Relaxed structures from a DFT study of these cases:
- an O vacancy with added N near the interface of amorphous Al2O3 on amorphous InGaZnO4
- an O vacancy near the interface of amorphous Al2O3 on amorphous InGaZnO4

They can include metastable forms and reference structures, such as a clean host or a free molecule. Learned potentials proposed many of the starting structures, and made any amorphous part.

A periodic cell (Al52Ga20In20NO157Zn20, charge +1), relaxed in r2SCAN:
270
Lattice="11 0 0 0 11 0 0 0 25.6374" pbc="T T T"
O 0.253 9.853 0.228
Ga 8.248 3.62 0.413
O 7.529 9.475 0.376
In 2.493 3.896 0.519
O 5.529 7.114 0.581
Zn 6.857 0.256 0.706
Zn 3.559 0.476 0.721
O 1.293 7.636 1.043
Ga 5.617 5.259 1.142
O 8.841 5.264 1.089
In 10.831 6.069 1.074
In 9.402 9.055 1.127
O 5.888 3.232 1.236
In 3.457 7.439 1.156
O 3.761 5.319 1.371
O 3.075 2.166 1.644
O 3.291 9.702 1.575
O 9.08 2.572 1.692
Zn 10.982 2.799 1.745
O 0.397 0.868 1.787
Zn 1.423 9.61 1.837
O 0.864 4.458 2.145
O 5.588 0.278 2.215
O 9.665 7.437 2.536
Ga 5.736 2.056 2.598
O 8.822 10.491 2.615
O 6.368 5.562 2.885
Zn 8.423 5.74 2.985
O 4.325 7.665 3.114
Ga 10.395 0.235 3.195
Ga 2.835 1.976 3.445
O 0.423 9.639 3.516
In 4.295 9.847 3.459
Zn 8.811 2.766 3.601
O 1.162 6.692 3.68
O 7.116 1.928 3.819
O 4.576 2.645 3.926
Ga 1.35 4.841 3.939
Zn 5.013 4.658 4.039
Ga 10.783 7.873 3.965
O 2.897 0.299 4.13
O 1.564 2.957 4.28
O 9.3 4.478 4.264
In 6.073 7.327 4.33
In 7.513 10.874 4.345
Zn 2.951 7.068 4.379
O 6.088 9.398 4.399
O 10.068 1.393 4.578
O 3.211 5.118 4.58
Zn 1.631 10.101 5.043
O 7.952 6.877 5.054
O 3.04 8.808 5.173
Ga 5.71 2.352 5.541
O 6.205 4.15 5.541
Zn 0.093 2.869 5.641
O 8.847 10.068 5.736
O 10.699 8.033 5.755
O 0.826 4.846 5.855
In 8.288 4.959 5.995
O 6.656 0.891 6.067
O 5.059 6.77 6.119
In 2.765 4.002 6.38
O 4.114 2.277 6.579
Zn 0.326 6.467 6.748
In 8.748 8.19 6.704
In 9.864 0.482 6.837
O 0.921 10.683 6.757
In 3.955 8.272 6.989
Zn 2.743 0.858 7.101
O 9.705 2.603 7.087
O 1.472 2.482 7.155
Zn 5.645 5.352 7.388
O 9.444 6.216 7.404
O 4.205 10.36 7.378
O 1.817 7.591 7.607
O 7.415 4.426 7.825
O 7.012 8.763 7.813
In 6.402 10.802 7.795
Ga 0.866 9.19 7.88
O 3.977 4.477 8.018
O 8.425 0.386 8.423
Ga 4.364 2.686 8.536
O 10.151 8.885 8.485
In 8.048 2.554 8.554
O 6.033 1.88 8.656
In 0.234 3.066 8.774
Zn 8.527 5.525 9.044
O 3.302 1.147 9.101
O 4.215 8.284 9.106
O 5.926 6.078 9.279
Ga 3.87 10.176 9.283
O 10.903 1.055 9.351
O 1.952 9.712 9.353
Zn 2.254 7.546 9.587
O 9.451 3.842 9.658
In 6.324 8.116 9.677
O 5.664 10.4 9.93
Zn 1.602 0.516 9.998
O 1.659 3.92 10.001
Ga 9.985 7.941 10.099
O 8.316 7.085 10.231
Ga 4.69 5.258 10.338
In 9.353 0.197 10.43
O 4.511 3.391 10.385
O 0.475 6.941 10.4
Zn 5.992 1.39 10.574
O 7.929 1.733 10.677
O 3.189 6.359 10.78
Ga 2.841 3.015 11.175
O 9.741 9.366 11.304
O 2.122 1.398 11.598
In 1.198 5.347 11.613
In 9.161 3.047 11.706
O 3.438 9.335 11.767
O 5.42 5.896 12.02
Zn 7.504 6.367 11.982
Ga 4.238 7.481 11.963
O 5.944 8.426 11.985
O 5.173 1.221 12.274
O 10.989 3.656 12.291
Zn 5.086 10.306 12.28
O 10.073 1.01 12.472
O 8.124 4.655 12.459
O 2.797 4.191 12.569
Ga 0.878 1.269 12.912
Ga 9.822 8.95 13.119
Ga 2.315 9.126 13.247
O 8.337 7.769 13.273
Zn 4.345 4.854 13.419
O 0.568 8.298 13.399
O 3.25 7.367 13.486
O 0.549 5.641 13.639
Ga 5.958 2.023 13.68
O 7.822 2.207 13.749
Ga 6.718 8.461 13.796
O 1.538 10.772 13.784
O 5.882 3.829 14.022
O 6.298 10.218 14.049
Al 0.068 4.009 14.084
Al 7.74 4.09 14.08
O 0.789 2.377 14.342
Al 0.662 7.021 14.64
O 9.539 9.999 14.602
In 9.341 1.111 14.759
O 9.426 3.823 14.853
O 7.464 5.604 15.062
O 3.13 9.274 15.054
O 5.734 7.629 15.225
O 4.127 5.717 15.318
Al 3.645 7.542 15.297
O 5.349 1.466 15.375
Al 1.952 10.498 15.51
O 10.243 7.306 15.635
O 1.988 6.799 15.739
Al 6.217 10.949 15.656
O 3.071 3.406 15.761
Al 5.817 5.736 15.822
Al 1.406 2.521 16.05
O 0.691 4.268 15.985
Al 8.678 6.543 16.003
Al 2.466 5.063 16.051
Al 9.852 9.047 16.125
O 7.855 0.353 16.211
O 2.263 1.01 16.266
O 8.183 8.281 16.322
O 0.532 9.722 16.299
Al 4.611 2.794 16.366
O 10.531 1.894 16.523
Al 9.818 3.6 16.659
O 5.742 4.142 16.764
O 5.557 9.779 16.787
Al 6.522 8.243 16.92
O 8.084 2.871 17.234
O 8.966 5.205 17.177
O 3.97 7.694 17.281
O 6.648 6.415 17.379
Al 7.287 4.397 17.585
O 2.792 10.23 17.727
Al 7.908 1.206 17.755
O 2.531 5.216 17.832
Al 4.218 9.337 17.841
O 4.306 1.991 17.897
O 1.564 2.607 18.025
Al 1.057 9.649 17.991
Al 2.666 1.093 18.106
Al 2.734 6.893 18.304
O 10.165 9.157 18.388
O 10.363 3.571 18.473
O 1.395 8.014 18.502
O 6.49 0.594 18.631
Al 10.895 1.812 18.583
O 9.32 0.862 18.748
Al 1.192 4.315 18.67
O 6.748 8.537 18.706
O 0.879 0.219 18.8
O 0.185 5.811 18.891
Al 9.501 5.113 19.129
Al 7.232 6.834 19.127
Al 10.721 7.521 19.159
O 7.515 4.79 19.303
O 8.979 6.899 19.272
Al 5.129 1.59 19.437
O 4.563 9.387 19.637
Al 9.495 10.329 19.6
Al 6.39 10.021 19.767
O 3.343 0.974 19.873
O 3.455 6.749 19.93
O 0.447 1.922 20.392
O 1.896 4.219 20.386
O 5.999 6.424 20.364
O 5.968 2.885 20.451
O 8.009 10.202 20.478
Al 1.001 0.212 20.675
Al 6.277 4.665 20.75
Al 4.86 7.786 20.73
O 5.58 0.434 20.861
O 9.834 4.794 20.859
O 0.092 7.67 20.899
O 2.151 9.784 20.883
Al 3.801 10.585 20.908
O 10.479 10.367 21.024
Al 2.918 5.51 21.081
O 6.162 8.881 21.45
Al 1.21 2.992 21.496
Al 10.91 6.041 21.657
Al 6.599 1.721 21.812
O 4.368 4.74 21.823
Al 1.68 8.21 21.761
O 1.673 6.277 22.085
O 3.641 8.055 22.072
Al 7.574 9.685 22.111
O 8.322 2.268 22.236
O 7.361 4.719 22.221
Al 9.119 4.016 22.307
O 1 0.488 22.498
O 2.62 2.518 22.563
O 0.053 3.643 22.65
O 3.865 10.965 22.737
Al 10.615 10.272 22.832
Al 4.102 3.4 22.948
O 9.054 9.158 22.939
O 6.978 0.15 23.02
O 9.748 6.053 23.004
O 5.592 2.439 23.121
Al 2.446 0.865 23.321
O 0.77 8.863 23.263
O 5.819 6.915 23.382
Al 6.85 5.491 23.68
Al 9.162 7.543 23.668
Al 4.244 8.034 23.688
Al 5.334 10.932 23.748
Al 8.665 1.667 23.9
N 7.266 7.239 24.076
O 10.002 0.516 24.191
O 9.223 3.506 24.31
Al 0.018 3.793 24.381
O 5.308 9.266 24.393
O 4.033 3.538 24.71
O 2.862 7.904 24.737
O 2.138 0.48 24.973
Al 1.023 8.345 24.978
Al 5.68 2.691 25.05
O 6.6 4.489 25.068
O 0.918 5.077 25.14
O 5.128 0.899 25.209
O 7.469 1.893 25.227
O 10.082 7.662 25.195
O 0.575 2.507 25.427
Al 6.459 8.291 25.363
Al 0.434 0.681 25.54

A periodic cell (Al52Ga20In20NO157Zn20, charge +2, net moment 1 μB), relaxed in r2SCAN:
270
Lattice="11 0 0 0 11 0 0 0 25.6374" pbc="T T T"
O 0.257 9.851 0.23
Ga 8.262 3.619 0.408
O 7.533 9.472 0.373
In 2.498 3.898 0.525
O 5.541 7.115 0.6
Zn 6.902 0.261 0.746
Zn 3.518 0.492 0.705
Ga 5.624 5.258 1.142
O 8.846 5.264 1.092
In 10.838 6.072 1.078
O 1.304 7.644 1.057
In 9.405 9.057 1.112
O 5.884 3.231 1.246
In 3.467 7.441 1.157
O 3.768 5.317 1.384
O 3.305 9.743 1.603
O 3.083 2.164 1.663
O 9.084 2.574 1.701
Zn 10.99 2.803 1.736
O 0.398 0.87 1.785
Zn 1.427 9.617 1.837
O 0.868 4.461 2.155
O 5.758 0.272 2.367
O 9.649 7.451 2.535
Ga 5.762 2.087 2.627
O 8.8 10.524 2.581
O 6.362 5.556 2.902
Zn 8.419 5.753 2.974
O 4.305 7.667 3.123
Ga 10.374 0.244 3.179
Ga 2.833 1.99 3.462
O 0.407 9.652 3.512
In 4.272 9.85 3.497
Zn 8.844 2.795 3.602
O 1.124 6.694 3.699
O 7.12 2.047 3.888
O 4.574 2.671 3.94
Zn 4.981 4.677 4.029
Ga 1.331 4.848 3.955
Ga 10.757 7.893 3.966
O 2.903 0.327 4.182
O 1.563 2.973 4.299
O 9.327 4.513 4.262
In 6.053 7.321 4.341
In 7.416 10.895 4.254
Zn 2.914 7.083 4.366
O 6.033 9.382 4.481
O 10.086 1.405 4.576
O 3.195 5.139 4.605
Zn 1.601 10.127 5.044
O 7.935 6.882 5.064
O 2.997 8.817 5.171
Ga 5.712 2.384 5.545
O 6.167 4.209 5.593
O 8.777 10.072 5.646
Zn 0.119 2.884 5.664
O 10.67 8.062 5.76
O 0.827 4.867 5.89
O 6.617 0.891 6.041
In 8.326 4.979 5.993
O 5.036 6.779 6.144
In 2.768 4.05 6.423
O 4.118 2.327 6.607
In 9.796 0.506 6.704
Zn 0.316 6.501 6.749
In 8.716 8.219 6.678
O 0.871 10.721 6.748
In 3.921 8.287 6.982
Zn 2.736 0.883 7.093
O 9.703 2.626 7.074
O 1.486 2.509 7.18
Zn 5.671 5.348 7.353
O 9.436 6.241 7.413
O 4.177 10.371 7.373
O 1.787 7.635 7.608
O 7.428 4.438 7.821
O 7.001 8.771 7.811
In 6.392 10.802 7.762
Ga 0.827 9.235 7.874
O 4 4.51 8.081
O 8.438 0.397 8.365
O 10.116 8.922 8.493
In 8.056 2.547 8.555
Ga 4.37 2.676 8.553
O 6.043 1.881 8.661
In 0.221 3.07 8.783
Zn 8.539 5.529 9.046
O 3.298 1.145 9.109
O 4.191 8.291 9.112
O 5.91 6.09 9.237
Ga 3.86 10.193 9.277
O 10.912 1.101 9.438
O 1.931 9.728 9.351
Zn 2.223 7.599 9.586
O 9.43 3.841 9.665
In 6.315 8.138 9.676
O 5.669 10.39 9.896
Zn 1.606 0.518 10.034
O 1.649 3.941 10.005
Ga 9.959 7.954 10.087
Ga 4.609 5.25 10.219
O 8.295 7.087 10.222
In 9.349 0.159 10.374
O 4.491 3.383 10.39
O 0.453 6.958 10.374
Zn 6.008 1.344 10.57
O 7.944 1.69 10.667
O 3.15 6.369 10.748
Ga 2.821 3.019 11.166
O 9.735 9.368 11.307
O 2.13 1.409 11.629
In 1.156 5.377 11.592
In 9.157 2.997 11.726
O 3.431 9.336 11.764
O 5.395 5.862 11.935
Ga 4.228 7.478 11.931
Zn 7.508 6.357 11.97
O 5.938 8.399 11.971
O 5.178 1.209 12.264
O 10.968 3.695 12.276
Zn 5.06 10.296 12.332
O 8.127 4.643 12.437
O 10.077 1.022 12.536
O 2.814 4.245 12.542
Ga 0.891 1.246 12.951
Ga 9.824 8.94 13.124
O 8.334 7.759 13.252
Ga 2.317 9.114 13.254
Zn 4.37 4.887 13.391
O 0.573 8.288 13.39
O 3.273 7.348 13.469
O 0.573 5.648 13.63
Ga 5.953 2.032 13.665
O 7.814 2.214 13.738
Ga 6.723 8.447 13.796
O 1.548 10.757 13.809
O 5.885 3.846 13.98
O 6.284 10.204 14.039
Al 0.082 4.023 14.085
Al 7.754 4.095 14.072
O 0.901 2.446 14.299
Al 0.668 7.019 14.646
O 9.535 9.973 14.609
In 9.319 1.084 14.753
O 9.438 3.826 14.832
O 7.469 5.604 15.048
O 3.153 9.26 15.037
O 5.74 7.624 15.221
O 4.143 5.708 15.301
Al 3.666 7.531 15.29
O 5.347 1.47 15.356
Al 1.981 10.478 15.54
O 10.246 7.29 15.635
Al 6.202 10.944 15.649
O 2.005 6.797 15.728
O 3.085 3.411 15.767
Al 5.829 5.731 15.828
Al 1.423 2.523 16.036
O 0.695 4.273 15.987
Al 8.678 6.531 16.011
Al 2.475 5.062 16.052
Al 9.86 9.03 16.137
O 7.841 0.341 16.199
O 2.279 1.012 16.258
O 8.187 8.271 16.32
O 0.545 9.699 16.296
Al 4.614 2.786 16.372
O 10.544 1.886 16.458
Al 9.828 3.587 16.643
O 5.758 4.128 16.747
O 5.557 9.772 16.784
Al 6.529 8.239 16.923
O 8.094 2.848 17.218
O 8.965 5.183 17.169
O 3.982 7.681 17.28
O 6.656 6.408 17.373
Al 7.298 4.369 17.585
Al 7.911 1.187 17.749
O 2.794 10.212 17.691
O 2.541 5.21 17.831
Al 4.224 9.324 17.845
O 4.316 1.979 17.898
O 1.565 2.595 18.017
Al 1.06 9.63 17.992
Al 2.671 1.082 18.102
Al 2.749 6.883 18.312
O 10.171 9.139 18.38
O 10.364 3.548 18.46
O 1.406 7.999 18.509
O 6.498 0.582 18.634
Al 10.908 1.799 18.593
O 9.337 0.838 18.723
Al 1.2 4.305 18.664
O 6.756 8.527 18.707
O 0.897 0.207 18.794
O 0.186 5.792 18.879
Al 9.505 5.093 19.126
Al 7.237 6.821 19.126
Al 10.727 7.501 19.159
O 7.516 4.77 19.3
O 8.984 6.881 19.263
Al 5.135 1.576 19.442
O 4.566 9.375 19.637
Al 9.498 10.311 19.596
Al 6.396 10.008 19.772
O 3.351 0.953 19.867
O 3.465 6.734 19.938
O 0.454 1.908 20.391
O 1.9 4.209 20.383
O 6.007 6.41 20.365
O 5.967 2.87 20.462
O 8.014 10.199 20.483
Al 1.01 0.197 20.673
Al 4.867 7.772 20.734
Al 6.28 4.651 20.753
O 5.585 0.419 20.866
O 9.837 4.78 20.856
O 0.099 7.649 20.899
O 2.161 9.773 20.887
Al 3.812 10.572 20.918
O 10.488 10.348 21.015
Al 2.926 5.494 21.088
O 6.17 8.869 21.448
Al 1.213 2.983 21.494
Al 10.918 6.021 21.661
Al 6.6 1.706 21.82
O 4.375 4.723 21.832
Al 1.685 8.196 21.761
O 1.681 6.263 22.091
O 3.646 8.048 22.074
Al 7.577 9.678 22.117
O 8.322 2.262 22.241
O 7.359 4.708 22.227
Al 9.119 4.011 22.309
O 0.998 0.477 22.494
O 2.621 2.508 22.562
O 0.06 3.641 22.649
Al 10.619 10.258 22.826
O 3.875 10.96 22.753
O 9.06 9.147 22.939
O 6.986 0.142 23.033
Al 4.106 3.382 22.957
O 9.75 6.036 23.006
O 5.585 2.4 23.143
Al 2.445 0.855 23.313
O 0.776 8.852 23.263
O 5.82 6.912 23.392
Al 6.848 5.485 23.684
Al 9.169 7.531 23.667
Al 4.249 8.04 23.689
Al 5.343 10.941 23.776
Al 8.663 1.657 23.901
N 7.272 7.231 24.084
O 10.004 0.509 24.193
O 9.229 3.501 24.314
Al 0.024 3.795 24.379
O 5.313 9.265 24.399
O 4.034 3.518 24.722
O 2.87 7.911 24.748
O 2.126 0.477 24.964
Al 1.028 8.342 24.98
Al 5.684 2.678 25.07
O 6.6 4.484 25.077
O 0.924 5.077 25.148
O 7.476 1.892 25.238
O 10.097 7.654 25.194
O 5.145 0.879 25.271
O 0.58 2.509 25.428
Al 6.464 8.287 25.364
Al 0.423 0.68 25.531

A periodic cell (Al52Ga20In20NO157Zn20, net moment 1 μB), relaxed in r2SCAN:
270
Lattice="11 0 0 0 11 0 0 0 25.6374" pbc="T T T"
Ga 8.284 3.756 0.31
O 7.56 9.52 0.301
O 0.287 9.932 0.255
In 2.563 3.943 0.494
Zn 6.921 0.287 0.693
Zn 3.559 0.541 0.686
O 5.682 7.183 0.676
Ga 5.681 5.294 1.094
O 8.954 5.349 1.055
In 3.569 7.51 1.1
O 1.401 7.73 1.143
In 9.418 9.105 1.077
O 5.855 3.225 1.186
In 10.954 6.151 1.162
O 3.827 5.379 1.324
O 3.084 2.204 1.638
O 9.057 2.684 1.626
Zn 10.963 2.9 1.649
O 3.359 9.806 1.589
O 0.394 0.982 1.76
Zn 1.483 9.652 1.853
O 0.912 4.476 2.181
O 5.798 0.296 2.339
O 9.665 7.528 2.534
Ga 5.811 2.114 2.592
O 8.832 10.574 2.552
O 6.403 5.553 2.873
Zn 8.452 5.792 2.935
Ga 10.404 0.304 3.147
O 4.327 7.703 3.105
Ga 2.862 2.021 3.436
Zn 8.863 2.847 3.545
O 0.431 9.717 3.509
In 4.317 9.888 3.477
O 1.095 6.714 3.704
O 7.164 2.059 3.852
O 4.608 2.683 3.902
Zn 5.005 4.696 4
Ga 1.345 4.867 3.97
Ga 10.764 7.961 3.97
O 2.927 0.35 4.143
O 9.335 4.551 4.245
In 7.45 10.922 4.228
Zn 2.909 7.119 4.302
In 6.069 7.337 4.309
O 1.641 2.995 4.351
O 10.101 1.453 4.548
O 6.07 9.406 4.459
O 3.213 5.18 4.57
O 7.952 6.917 5.037
Zn 1.636 10.172 5.036
O 3.007 8.837 5.147
Ga 5.734 2.406 5.522
O 6.184 4.218 5.543
O 8.8 10.089 5.628
Zn 0.123 2.899 5.655
O 10.692 8.101 5.765
O 0.836 4.875 5.882
O 6.648 0.914 6.021
In 8.281 4.998 5.964
O 5.073 6.807 6.12
In 2.786 4.028 6.367
O 4.137 2.312 6.574
In 9.813 0.514 6.701
Zn 0.31 6.508 6.731
In 8.725 8.233 6.669
O 0.885 10.729 6.74
In 3.928 8.289 6.954
Zn 2.748 0.898 7.088
O 9.723 2.617 7.073
O 1.495 2.509 7.17
O 4.188 10.385 7.338
Zn 5.647 5.373 7.371
O 9.43 6.255 7.385
O 1.799 7.628 7.593
In 6.401 10.823 7.746
O 7.427 4.432 7.801
O 7.02 8.794 7.81
Ga 0.843 9.231 7.856
O 3.982 4.5 8.027
O 8.447 0.404 8.359
In 8.062 2.562 8.535
Ga 4.375 2.704 8.534
O 10.137 8.911 8.481
O 6.044 1.889 8.646
In 0.241 3.063 8.779
Zn 8.53 5.529 9.021
O 3.31 1.16 9.1
O 4.204 8.306 9.075
Ga 3.871 10.199 9.236
O 5.92 6.092 9.267
O 1.949 9.733 9.329
O 10.929 1.089 9.428
Zn 2.243 7.573 9.572
O 9.45 3.844 9.65
In 6.308 8.133 9.662
O 5.663 10.408 9.887
Zn 1.624 0.514 10.035
O 1.671 3.906 10.011
Ga 9.978 7.926 10.066
O 8.308 7.08 10.215
Ga 4.674 5.267 10.316
In 9.357 0.172 10.376
O 4.513 3.397 10.382
O 0.468 6.931 10.381
Zn 6.004 1.364 10.562
O 7.942 1.701 10.653
O 3.18 6.377 10.761
Ga 2.85 3.001 11.189
O 9.745 9.356 11.272
O 2.148 1.379 11.644
In 1.193 5.333 11.602
In 9.164 3.014 11.7
O 3.395 9.338 11.794
O 5.413 5.903 12.003
Zn 7.491 6.337 11.957
Ga 4.216 7.487 11.958
O 5.906 8.446 11.966
O 5.173 1.217 12.264
O 10.98 3.643 12.282
Zn 5.037 10.309 12.305
O 8.114 4.625 12.44
O 10.071 0.999 12.503
O 2.806 4.202 12.559
Ga 0.881 1.237 12.944
Ga 9.8 8.918 13.073
O 8.3 7.761 13.226
Ga 2.289 9.112 13.282
Zn 4.348 4.868 13.415
O 0.543 8.268 13.396
O 3.248 7.349 13.491
O 0.551 5.609 13.628
Ga 5.935 2.016 13.689
O 7.798 2.187 13.746
Ga 6.685 8.442 13.78
O 1.495 10.74 13.849
O 5.872 3.822 14.012
Al 0.059 3.984 14.081
Al 7.732 4.075 14.069
O 6.258 10.198 14.053
O 0.835 2.39 14.336
O 9.508 9.97 14.547
Al 0.64 6.982 14.632
In 9.313 1.087 14.752
O 9.415 3.797 14.845
O 7.45 5.589 15.047
O 3.089 9.236 15.081
O 5.723 7.611 15.222
O 4.118 5.692 15.326
Al 3.631 7.51 15.308
O 5.33 1.45 15.384
O 10.198 7.253 15.593
Al 1.912 10.443 15.592
O 1.967 6.768 15.726
Al 6.189 10.924 15.665
O 3.058 3.379 15.791
Al 5.812 5.704 15.83
O 0.671 4.246 16.007
Al 8.639 6.5 16.043
Al 9.818 8.998 16.024
Al 1.387 2.495 16.064
Al 2.45 5.038 16.057
O 7.837 0.306 16.207
O 2.234 0.979 16.294
O 8.178 8.265 16.332
Al 4.587 2.759 16.404
O 0.453 9.678 16.359
O 10.506 1.865 16.491
Al 9.788 3.564 16.666
O 5.726 4.111 16.777
O 5.524 9.749 16.79
Al 6.511 8.225 16.931
O 8.056 2.81 17.232
O 8.924 5.149 17.185
O 3.953 7.66 17.279
O 6.65 6.399 17.367
Al 7.269 4.33 17.617
O 2.728 10.161 17.715
Al 7.893 1.148 17.765
O 2.509 5.201 17.833
Al 4.185 9.306 17.847
O 4.281 1.935 17.922
O 1.532 2.581 18.039
Al 2.626 1.042 18.138
Al 0.983 9.584 18.072
Al 2.728 6.867 18.323
O 10.313 3.517 18.487
O 1.37 7.942 18.542
O 6.476 0.529 18.633
Al 10.874 1.788 18.626
Al 1.155 4.299 18.646
O 10.191 9.099 18.572
O 6.754 8.507 18.709
O 0.862 0.211 18.819
O 9.309 0.817 18.76
O 0.12 5.745 18.892
Al 7.206 6.793 19.148
Al 9.457 5.048 19.215
O 7.47 4.74 19.326
O 8.944 6.835 19.329
Al 10.699 7.441 19.274
Al 5.109 1.508 19.465
O 4.558 9.336 19.633
Al 9.475 10.306 19.66
Al 6.381 9.972 19.786
O 3.331 0.884 19.888
O 3.458 6.738 19.937
O 1.879 4.243 20.343
O 5.948 6.385 20.341
O 0.449 1.924 20.433
O 5.994 2.791 20.44
O 7.987 10.179 20.513
Al 0.975 0.207 20.709
Al 4.846 7.76 20.747
Al 6.155 4.613 20.771
O 2.057 9.757 20.843
O 5.564 0.346 20.875
O 9.773 4.707 20.946
O 0.117 7.471 21.002
Al 3.752 10.462 20.951
Al 2.961 5.471 21.053
O 10.442 10.387 21.087
Al 1.309 2.988 21.475
O 6.209 8.763 21.472
O 4.383 4.555 21.611
Al 6.598 1.655 21.815
Al 0.085 5.765 21.806
Al 1.665 8.175 21.774
O 3.617 8.266 22.006
Al 7.594 9.615 22.14
O 8.268 2.33 22.246
O 1.846 6.282 22.154
O 7.181 4.833 22.285
Al 8.867 4.187 22.387
O 1.008 0.481 22.528
O 2.706 2.45 22.49
O 0.46 3.965 22.637
O 3.868 10.929 22.764
Al 4.147 3.37 22.912
Al 10.615 10.259 22.873
O 6.982 0.098 23.01
O 9.072 9.082 22.98
O 5.616 2.404 23.123
O 9.861 5.928 23.108
Al 2.475 0.859 23.313
O 0.765 8.864 23.28
O 4.98 6.412 23.547
Al 4.147 7.909 23.636
Al 6.534 5.73 23.688
Al 5.348 10.827 23.748
Al 9.356 7.468 23.753
Al 8.707 1.726 23.873
O 10.004 0.537 24.191
O 9.306 3.547 24.196
N 7.599 7.152 24.225
Al 0.091 3.961 24.327
O 5.362 9.122 24.269
O 4.055 3.481 24.68
O 2.835 8.054 24.771
O 2.147 0.554 24.975
Al 5.711 2.659 25.022
Al 1.06 8.414 25.026
O 6.664 4.593 25.091
O 5.192 0.824 25.222
O 7.503 1.96 25.181
O 1.002 5.161 25.216
O 10.3 7.683 25.246
Al 6.55 8.259 25.275
O 0.566 2.595 25.353
Al 0.443 0.762 25.522
